Relaxed surfaces of ThSnRh (P-62m)

Miller indices refer to the conventional cell with roughly a = 7.6 Å, c = 4.2 Å. A slab's termination, or an adsorbate's site, needn't be the most stable one. Unless it was free, the lattice is the bulk crystal's, which may come from another functional.

A (11-21) slab (9 Rh, 9 Sn and 9 Th atoms), relaxed in RPBE with the first 9 atoms held:
27
Lattice="8.6836 0 0 -1.3619 8.5761 0 0 0 22.642" pbc="T T F"
Rh 4.342 1.695 10.619
Rh 0.993 4.554 10.619
Th 7.302 2.578 10.864
Th 1.401 7.616 10.864
Sn 7.167 5.847 11.322
Sn 4.651 7.996 11.322
Th 3.953 4.631 11.532
Rh 0 0 12.023
Sn 1.832 2.146 12.02
Th 5.293 0.263 8.247
Rh 7.686 2.408 8.194
Th -0.571 5.269 8.247
Rh 1.172 7.969 8.194
Sn 5.117 3.558 8.268
Sn 2.711 5.612 8.268
Th 2.004 2.348 8.807
Sn 7.159 8.385 8.978
Rh 5.251 6.15 9.301
Rh 6.333 4.109 13.371
Rh 3.065 6.899 13.371
Th 4.679 1.368 13.689
Th 0.617 4.836 13.689
Th 5.901 6.912 14.195
Sn 7.992 1.701 14.324
Sn 0.427 8.16 14.324
Rh 2.128 2.492 14.584
Sn 3.851 4.511 14.954

A (11-21) slab (9 Rh, 9 Sn and 9 Th atoms), relaxed in RPBE with the first 15 atoms held:
27
Lattice="8.6836 0 0 -1.3619 8.5761 0 0 0 22.642" pbc="T T F"
Rh 7.686 2.408 6.944
Rh 1.172 7.969 6.944
Th 5.293 0.263 6.997
Sn 5.117 3.558 7.018
Th -0.571 5.269 6.997
Sn 2.711 5.612 7.018
Th 2.004 2.348 7.557
Sn 7.159 8.385 7.728
Rh 5.251 6.15 8.051
Rh 4.342 1.695 9.369
Rh 0.993 4.554 9.369
Th 7.302 2.578 9.614
Th 1.401 7.616 9.614
Sn 7.167 5.847 10.072
Sn 4.651 7.996 10.072
Th 3.956 4.634 10.235
Sn 1.773 2.076 10.708
Rh 7.311 8.563 10.677
Rh 6.315 4.094 12.105
Rh 3.053 6.879 12.105
Th 4.641 1.359 12.414
Th 0.614 4.797 12.414
Th 5.87 6.876 12.933
Sn 7.966 1.654 13.035
Sn 0.385 8.127 13.035
Rh 2.101 2.461 13.277
Sn 3.825 4.48 13.672

A (11-21) slab (9 Rh, 9 Sn and 9 Th atoms), relaxed in RPBE with the first 14 atoms held:
27
Lattice="8.6836 0 0 -1.3619 8.5761 0 0 0 22.642" pbc="T T F"
Sn 3.851 4.511 6.438
Rh 2.128 2.492 6.808
Sn 7.992 1.701 7.068
Sn 0.427 8.16 7.068
Th 5.901 6.912 7.197
Th 4.679 1.368 7.703
Th 0.617 4.836 7.703
Rh 6.333 4.109 8.021
Rh 3.065 6.899 8.021
Rh 0 0 9.369
Sn 1.832 2.146 9.372
Th 3.953 4.631 9.86
Sn 7.167 5.847 10.07
Sn 4.651 7.996 10.07
Th 7.29 2.58 10.445
Th 1.405 7.604 10.445
Rh 4.344 1.722 10.721
Rh 1.019 4.56 10.721
Rh 5.256 6.156 12.09
Sn 7.162 8.389 12.391
Th 2.004 2.347 12.564
Th 5.285 0.266 13.117
Rh 7.708 2.431 13.137
Sn 5.127 3.555 13.097
Th -0.566 5.261 13.117
Sn 2.707 5.621 13.097
Rh 1.192 7.994 13.137

A (11-21) slab with N added as an adsorbate (1 N, 9 Rh, 9 Sn and 9 Th atoms), relaxed in RPBE with the first 15 atoms held:
28
Lattice="8.6836 0 0 -1.3619 8.5761 0 0 0 22.642" pbc="T T F"
Rh 7.686 2.408 6.944
Rh 1.172 7.969 6.944
Th 5.293 0.263 6.997
Sn 5.117 3.558 7.018
Th -0.571 5.269 6.997
Sn 2.711 5.612 7.018
Th 2.004 2.348 7.557
Sn 7.159 8.385 7.728
Rh 5.251 6.15 8.051
Rh 4.342 1.695 9.369
Rh 0.993 4.554 9.369
Th 7.302 2.578 9.614
Th 1.401 7.616 9.614
Sn 7.167 5.847 10.072
Sn 4.651 7.996 10.072
Th 3.932 4.65 10.209
Rh 0.031 0.001 10.669
Sn 1.761 2.142 10.724
Rh 6.202 3.861 12.021
Rh 2.929 6.871 12.042
Th 4.673 1.415 12.379
Th 0.534 4.857 12.6
Sn 8.03 1.642 13.022
Th 6.032 6.868 13.041
Sn 0.497 8.189 12.965
Rh 2.22 2.396 13.317
Sn 3.828 4.511 13.617
N -0.649 6.389 13.702

A (11-21) slab with N added as an adsorbate (1 N, 9 Rh, 9 Sn and 9 Th atoms), relaxed in RPBE with the first 14 atoms held:
28
Lattice="8.6836 0 0 -1.3619 8.5761 0 0 0 22.642" pbc="T T F"
Sn 3.851 4.511 6.438
Rh 2.128 2.492 6.808
Sn 7.992 1.701 7.068
Sn 0.427 8.16 7.068
Th 5.901 6.912 7.197
Th 4.679 1.368 7.703
Th 0.617 4.836 7.703
Rh 6.333 4.109 8.021
Rh 3.065 6.899 8.021
Rh 0 0 9.369
Sn 1.832 2.146 9.372
Th 3.953 4.631 9.86
Sn 7.167 5.847 10.07
Sn 4.651 7.996 10.07
Th 7.325 2.584 10.424
Th 1.39 7.602 10.494
Rh 1.003 4.569 10.581
Rh 4.383 1.717 10.66
Rh 5.305 6.2 12.061
Sn 7.111 8.407 12.313
Th 2.103 2.217 12.733
Sn 5.171 3.637 12.967
Sn 2.766 5.587 13.008
Th -0.495 5.233 13.122
Rh 7.704 2.536 13.15
Rh 0.897 7.658 13.179
Th 5.231 0.334 13.286
N 3.268 0.853 13.959
